Relaxed surfaces of SiZnP2 (Pca21)

Miller indices refer to the conventional cell with roughly a = 6.5 Å, b = 7.6 Å, c = 12.4 Å. A slab's termination, or an adsorbate's site, needn't be the most stable one. Unless it was free, the lattice is the bulk crystal's, which may come from another functional.

A (010) slab (32 P, 16 Si and 16 Zn atoms), relaxed in r2SCAN:
64
Lattice="6.4582 0 0 0 12.3517 0 0 0 27.3356" pbc="T T F"
P 4.857 0.613 6.637
P 4.831 6.789 6.637
P 0.653 3.96 7.065
P 2.576 10.136 7.065
Zn 5.059 2.784 7.356
Zn 4.628 8.96 7.356
Si 0.18 6.065 7.516
Si 3.049 12.241 7.516
Zn 5.816 0.036 8.789
Zn 3.871 6.212 8.789
P 1.579 0.877 8.86
Si 1.634 3.148 8.917
P 1.65 7.053 8.86
Si 1.595 9.324 8.917
P 3.77 3.85 8.988
P 5.917 10.026 8.988
Zn 2.63 0.04 10.848
P 4.845 0.869 10.836
Si 4.872 3.126 10.825
P 0.544 3.848 10.775
Zn 0.599 6.216 10.848
P 4.842 7.045 10.836
Si 4.815 9.302 10.825
P 2.685 10.024 10.775
Si 5.819 0.044 12.699
Zn 1.651 3.121 12.718
P 3.872 3.949 12.657
Si 3.869 6.22 12.699
Zn 1.578 9.297 12.718
P 5.815 10.125 12.657
P 1.506 0.769 12.794
P 1.723 6.945 12.794
P 4.735 0.769 14.542
P 4.952 6.945 14.542
Si 2.59 0.044 14.637
Zn 4.881 3.121 14.617
Si 0.639 6.22 14.637
Zn 4.807 9.297 14.617
P 0.643 3.949 14.679
P 2.586 10.125 14.679
Zn 5.859 0.04 16.487
P 1.616 0.869 16.5
Si 1.643 3.126 16.511
Zn 3.828 6.216 16.487
P 1.613 7.045 16.5
Si 1.586 9.302 16.511
P 3.773 3.848 16.561
P 5.914 10.024 16.561
P 0.541 3.85 18.348
P 2.688 10.026 18.348
Si 4.863 3.148 18.419
Si 4.825 9.324 18.419
Zn 2.587 0.036 18.547
P 4.808 0.877 18.475
Zn 0.642 6.212 18.547
P 4.88 7.053 18.475
Si 3.409 6.065 19.82
Si 6.278 12.241 19.82
Zn 1.83 2.784 19.98
Zn 1.399 8.96 19.98
P 3.882 3.96 20.271
P 5.805 10.136 20.271
P 1.628 0.613 20.698
P 1.601 6.789 20.698

A (010) slab (32 P, 16 Si and 16 Zn atoms), relaxed in r2SCAN:
64
Lattice="6.4582 0 0 0 12.3517 0 0 0 27.351" pbc="T T F"
P 0.588 3.85 6.708
P 2.641 10.026 6.708
P 5.039 0.834 6.983
P 4.648 7.01 6.983
Si 5.27 2.986 7.482
Zn 0.248 5.997 7.458
Si 4.417 9.162 7.482
Zn 2.981 12.173 7.458
Zn 1.541 3.118 8.813
P 3.786 3.913 8.84
Zn 1.688 9.294 8.813
P 5.901 10.089 8.84
Si 5.838 0.016 8.901
Si 3.849 6.191 8.901
P 1.525 0.761 9.02
P 1.704 6.937 9.02
P 4.774 0.74 10.769
Zn 4.843 3.096 10.844
P 4.913 6.916 10.769
Zn 4.845 9.272 10.844
Si 2.623 0.042 10.856
P 0.618 3.939 10.873
Si 0.606 6.218 10.856
P 2.611 10.115 10.873
Zn 5.889 0.021 12.717
P 1.622 0.857 12.693
Si 1.61 3.109 12.721
Zn 3.798 6.197 12.717
P 1.607 7.033 12.693
Si 1.62 9.285 12.721
P 3.736 3.836 12.795
P 5.951 10.012 12.795
Zn 2.66 0.021 14.634
Si 4.839 3.109 14.63
P 0.507 3.836 14.556
Zn 0.569 6.197 14.634
Si 4.849 9.285 14.63
P 2.722 10.012 14.556
P 4.851 0.857 14.658
P 4.836 7.033 14.658
Si 5.852 0.042 16.495
Zn 1.614 3.096 16.507
P 3.847 3.939 16.478
Si 3.835 6.218 16.495
Zn 1.616 9.272 16.507
P 5.84 10.115 16.478
P 1.545 0.74 16.582
P 1.684 6.916 16.582
P 4.754 0.761 18.331
P 4.933 6.937 18.331
Si 2.609 0.016 18.45
Si 0.62 6.191 18.45
Zn 4.77 3.118 18.538
P 0.557 3.913 18.511
Zn 4.917 9.294 18.538
P 2.672 10.089 18.511
Si 2.041 2.986 19.869
Zn 3.477 5.997 19.893
Si 1.188 9.162 19.869
Zn 6.21 12.173 19.893
P 1.81 0.834 20.368
P 1.419 7.01 20.368
P 3.817 3.85 20.642
P 5.87 10.026 20.642

A (110) slab (48 P, 24 Si and 24 Zn atoms), relaxed in r2SCAN:
96
Lattice="9.9665 0 0 0 12.3517 0 0 0 28.3674" pbc="T T F"
P 1.69 2.399 6.777
P 4.347 11.662 7.22
Zn 2.293 0.3 7.38
P 3.915 5.55 7.447
Zn 3.619 3.232 7.717
Zn 4.142 9.498 7.882
P 6.186 8.338 7.974
P 8.314 2.43 8.119
Si 0.501 3.058 8.526
P 0.458 5.329 8.459
Si 5.685 6.283 8.476
Zn 8.447 0.221 8.665
P 0.577 11.551 8.691
Si 2.447 6.066 9.09
P 2.461 8.37 9.056
Si 0.574 9.418 9.202
Si 4.786 12.285 9.281
P 4.892 2.22 9.39
Si 6.957 2.984 9.804
P 6.941 5.248 9.905
Si 6.886 9.243 9.898
P 6.833 11.482 9.866
Zn 9.145 6.058 10.244
P 8.962 8.441 10.3
P 1.221 2.293 10.573
Si 1.327 0.043 10.69
P 3.414 11.624 11.002
Zn 3.399 3.054 11.057
P 3.249 5.423 11.115
Zn 3.353 9.282 11.159
Zn 5.461 6.141 11.566
P 5.557 8.51 11.561
P 7.601 2.321 11.881
Zn 7.677 12.317 11.92
Zn 9.805 3.053 12.303
P 9.911 11.609 12.315
P 9.787 5.41 12.434
Zn 9.792 9.258 12.424
Si 1.922 6.12 12.802
P 1.967 8.4 12.869
Zn 4.146 12.33 13.127
P 4.161 2.34 13.183
Si 6.267 3.052 13.532
P 6.295 5.31 13.602
Si 6.222 9.238 13.593
P 6.293 11.487 13.612
Si 8.35 6.14 14.018
P 8.274 8.411 14.012
Si 0.625 12.316 14.35
P 0.701 2.236 14.355
Si 2.753 3.062 14.774
P 2.683 5.311 14.756
Si 2.708 9.228 14.836
P 2.68 11.486 14.766
Zn 4.829 6.155 15.241
P 4.815 8.515 15.184
P 7.008 2.225 15.498
Si 7.053 12.296 15.565
Zn 9.15 3.082 15.943
P 9.155 11.586 15.934
P 9.03 5.433 16.053
Zn 9.136 9.229 16.065
Zn 1.298 6.141 16.448
P 1.375 8.497 16.486
P 3.419 2.334 16.807
Zn 3.514 12.317 16.802
Zn 5.622 3.107 17.209
Zn 5.576 9.23 17.31
P 5.727 11.599 17.252
P 5.561 5.448 17.366
Si 7.649 6.219 17.678
P 7.754 8.469 17.794
P 0.013 2.265 18.067
Zn 9.796 12.234 18.124
Si 2.089 3.067 18.47
P 2.142 5.306 18.501
P 2.035 11.424 18.463
Si 2.018 9.159 18.564
P 4.083 8.395 18.977
Si 4.19 6.11 19.087
Si 8.401 3.242 19.165
P 6.514 2.194 19.311
Si 6.529 12.242 19.277
P 8.399 5.375 19.677
Zn 0.528 6.397 19.702
Si 8.474 9.234 19.842
Si 3.291 0.107 19.892
P 8.517 11.505 19.908
P 0.661 8.605 20.248
P 2.789 2.162 20.394
Zn 4.833 3.322 20.485
Zn 5.357 9.408 20.651
P 5.06 11.726 20.92
Zn 6.683 6.476 20.987
P 4.628 5.486 21.148
P 7.285 8.575 21.59

A (320) slab (96 P, 48 Si and 48 Zn atoms), relaxed in r2SCAN:
192
Lattice="12.3517 0 0 0 26.181 0 0 0 25.2817" pbc="T T F"
P 5.267 14.67 6.824
P 11.658 20.918 6.757
P 2.385 23.609 6.814
P 11.519 14.375 6.931
P 2.343 16.777 6.99
P 8.348 12.56 7.069
P 8.344 18.96 7.136
P 5.545 21.293 7.06
Zn 0.283 22.917 7.314
Zn 3.231 21.552 7.375
Si 9.415 14.4 7.498
Zn 0.084 16.422 7.484
Zn 9.493 21.003 7.453
Si 3.197 14.856 7.587
Si 6.3 12.954 7.679
Si 6.295 19.371 7.719
P 11.7 11.208 8.586
P 11.67 4.553 8.656
P 2.39 7.185 8.692
P 8.713 8.945 8.699
Si 12.274 20.096 8.697
P 5.323 24.504 8.697
P 2.418 0.465 8.756
P 2.114 13.408 8.753
P 2.212 19.986 8.783
Si 3.05 24.452 8.758
P 5.529 4.871 8.901
Zn 9.391 11.183 8.934
Si 12.132 13.302 8.858
Zn 6.139 15.691 8.898
P 8.488 15.768 8.929
Si 2.972 17.901 8.851
P 5.241 17.865 8.892
Si 9.235 17.901 8.899
P 11.472 17.965 8.867
P 8.366 22.438 8.905
P 11.543 24.355 8.92
P 8.361 2.593 9.035
P 5.475 11.391 8.994
Si 6.064 22.437 8.957
Zn 0.221 6.601 9.223
Zn 0.21 0.245 9.289
Zn 9.485 4.668 9.327
Zn 3.226 5.105 9.257
Zn 6.562 9.241 9.291
Zn 3.204 11.478 9.286
Si 9.411 24.264 9.43
Si 6.295 2.949 9.584
Si 12.257 3.742 10.607
Si 2.996 7.956 10.644
Zn 12.243 10.253 10.631
P 11.617 21.121 10.643
P 2.285 23.353 10.626
Si 2.982 1.463 10.675
P 2.198 3.571 10.68
Si 9.238 8.144 10.691
P 11.576 14.505 10.724
Zn 3.049 14.579 10.732
P 2.308 16.823 10.723
Zn 12.294 16.755 10.729
Zn 3.056 21.13 10.731
Si 0.033 23.24 10.742
Zn 6.048 25.402 10.715
P 5.247 1.464 10.771
Si 9.225 1.544 10.814
P 11.469 1.604 10.776
Si 6.167 5.932 10.789
P 8.416 6.046 10.848
P 5.278 8.004 10.78
P 11.493 8.018 10.781
P 8.496 18.909 10.764
Zn 6.13 19.006 10.827
Zn 9.273 21.16 10.809
P 5.42 21.255 10.783
P 8.433 25.602 10.805
P 2.273 10.105 10.852
Si 6.177 12.423 10.935
P 8.434 12.371 10.875
P 5.413 14.55 10.866
Zn 9.233 14.576 10.895
Zn 3.055 4.756 12.545
P 11.598 4.766 12.548
P 2.225 6.961 12.546
P 2.32 0.427 12.582
Zn 12.309 0.362 12.604
Si 12.287 6.909 12.572
P 8.531 9.153 12.615
Si 3.038 11.233 12.636
P 11.474 11.327 12.617
P 2.206 13.338 12.558
Si 12.276 13.423 12.572
P 11.472 17.837 12.628
Si 3.043 17.852 12.598
Si 9.214 17.904 12.646
Zn 12.345 20.044 12.605
Zn 3.068 24.344 12.6
P 11.599 24.26 12.615
P 8.496 2.529 12.7
Zn 6.133 2.594 12.678
Zn 9.243 4.793 12.681
P 5.423 4.877 12.667
Zn 6.169 9.093 12.677
P 5.296 11.3 12.654
Si 9.218 11.285 12.684
Si 6.1 15.714 12.71
P 8.382 15.799 12.724
P 5.298 17.809 12.665
P 2.355 19.983 12.666
Si 6.111 22.227 12.71
P 8.4 22.175 12.736
P 5.422 24.371 12.734
Zn 9.23 24.381 12.736
Si 0.002 16.713 14.347
Zn 3.057 14.561 14.387
P 11.589 14.587 14.416
P 2.258 16.766 14.406
P 8.449 19.031 14.43
P 2.24 23.09 14.433
Si 3.049 1.411 14.467
P 5.293 1.351 14.506
P 11.423 1.491 14.511
P 2.258 3.534 14.477
Si 6.209 5.897 14.54
P 11.596 7.882 14.499
Zn 3.097 7.977 14.473
Zn 12.306 10.13 14.454
P 2.32 10.227 14.518
Zn 9.224 14.558 14.549
P 5.317 21.119 14.501
P 11.454 21.132 14.502
Si 12.343 23.204 14.492
Si 9.157 1.493 14.607
Zn 12.224 3.734 14.567
P 5.441 8.016 14.639
Zn 9.232 8.006 14.551
P 8.483 12.313 14.559
Zn 6.118 12.382 14.553
P 5.4 14.632 14.558
Si 3.062 20.993 14.59
Si 9.172 21.181 14.638
P 8.374 25.566 14.602
P 8.461 5.783 14.656
Zn 6.067 18.884 14.65
Si 6.081 25.395 14.675
Si 0.119 0.007 15.698
Si 3.235 4.873 15.852
Zn 6.386 2.71 15.992
Zn 9.38 17.658 15.996
Zn 0.386 19.896 15.99
Zn 9.402 24.032 16.024
Zn 3.309 24.469 15.955
Zn 6.397 22.536 16.059
P 2.185 0.363 16.247
Si 12.24 6.699 16.324
P 11.651 17.746 16.288
Zn 3.215 17.954 16.348
P 5.367 4.781 16.362
P 2.19 6.698 16.377
Si 3.059 11.236 16.382
P 5.296 11.172 16.415
Si 9.148 11.236 16.431
P 11.416 11.272 16.389
P 2.312 13.369 16.353
Zn 12.315 13.445 16.384
Si 5.956 15.834 16.424
P 11.705 24.266 16.38
P 8.594 2.491 16.526
Si 9.225 4.684 16.524
P 8.388 9.15 16.498
P 8.29 15.728 16.529
P 11.499 4.633 16.584
Si 6.098 9.041 16.584
P 2.537 20.192 16.583
P 8.566 21.952 16.59
P 5.494 24.584 16.625
P 5.525 17.928 16.696
Si 0.119 9.765 17.563
Si 0.124 16.183 17.602
Si 9.373 14.281 17.695
Zn 3.317 8.134 17.829
Zn 6.26 12.714 17.798
Si 3.239 14.737 17.783
Zn 9.407 7.584 17.907
Zn 6.459 6.219 17.968
P 2.168 10.177 18.146
P 11.721 7.843 18.222
P 2.173 16.577 18.213
P 8.519 12.36 18.292
P 5.343 14.762 18.351
P 8.561 5.527 18.468
P 5.482 8.218 18.524
P 11.442 14.467 18.458

A (100) slab (32 P, 16 Si and 16 Zn atoms), relaxed in r2SCAN:
64
Lattice="7.591 0 0 0 12.3517 0 0 0 25.782" pbc="T T F"
P 2.969 8.745 6.635
P 6.612 8.459 7.158
Zn 2.802 6.666 7.405
Si 6.581 6.411 7.625
P 0.858 11.764 7.722
P 4.705 5.285 7.908
Zn 1.124 9.432 7.938
P 4.822 11.533 7.873
Si 4.641 9.312 7.96
P 0.918 5.459 8.146
Zn 0.977 3.191 8.463
Si 4.841 3.214 8.623
P 6.637 2.086 8.978
Zn 2.803 12.096 8.957
Si 6.692 12.075 8.972
P 2.959 2.216 9.169
P 4.682 8.541 10.14
P 1.03 8.443 10.249
Si 0.983 6.193 10.345
Zn 4.723 6.202 10.265
P 6.679 11.564 11.201
Si 2.835 3.02 11.299
Zn 6.633 3.049 11.261
P 2.811 5.285 11.288
P 6.701 5.41 11.338
Si 2.863 9.217 11.284
Zn 6.638 9.217 11.277
P 2.797 11.467 11.255
P 0.992 2.188 12.272
Si 0.947 12.255 12.255
Zn 4.732 12.292 12.282
P 4.678 2.306 12.363
P 2.913 8.482 13.419
Zn 2.859 6.116 13.5
Si 6.644 6.079 13.527
P 6.599 8.364 13.51
P 0.89 11.586 14.444
Zn 0.953 3.041 14.505
Si 4.728 3.042 14.498
P 4.794 5.291 14.527
Zn 0.958 9.224 14.521
Si 4.756 9.195 14.483
P 4.78 11.461 14.494
P 0.912 5.388 14.581
Si 6.608 0.018 15.437
Zn 2.868 0.026 15.517
P 6.561 2.267 15.533
P 2.909 2.365 15.642
P 4.632 8.392 16.613
Si 0.899 5.899 16.81
Zn 4.788 5.92 16.825
P 0.954 8.262 16.804
Si 2.75 9.39 17.159
Zn 6.614 9.367 17.319
P 6.673 11.635 17.636
Si 2.95 3.136 17.822
Zn 6.467 3.256 17.844
P 2.769 5.358 17.909
P 2.886 11.461 17.874
P 6.733 5.588 18.06
Si 1.01 0.236 18.157
Zn 4.789 0.49 18.377
P 0.979 2.283 18.624
P 4.622 2.569 19.147
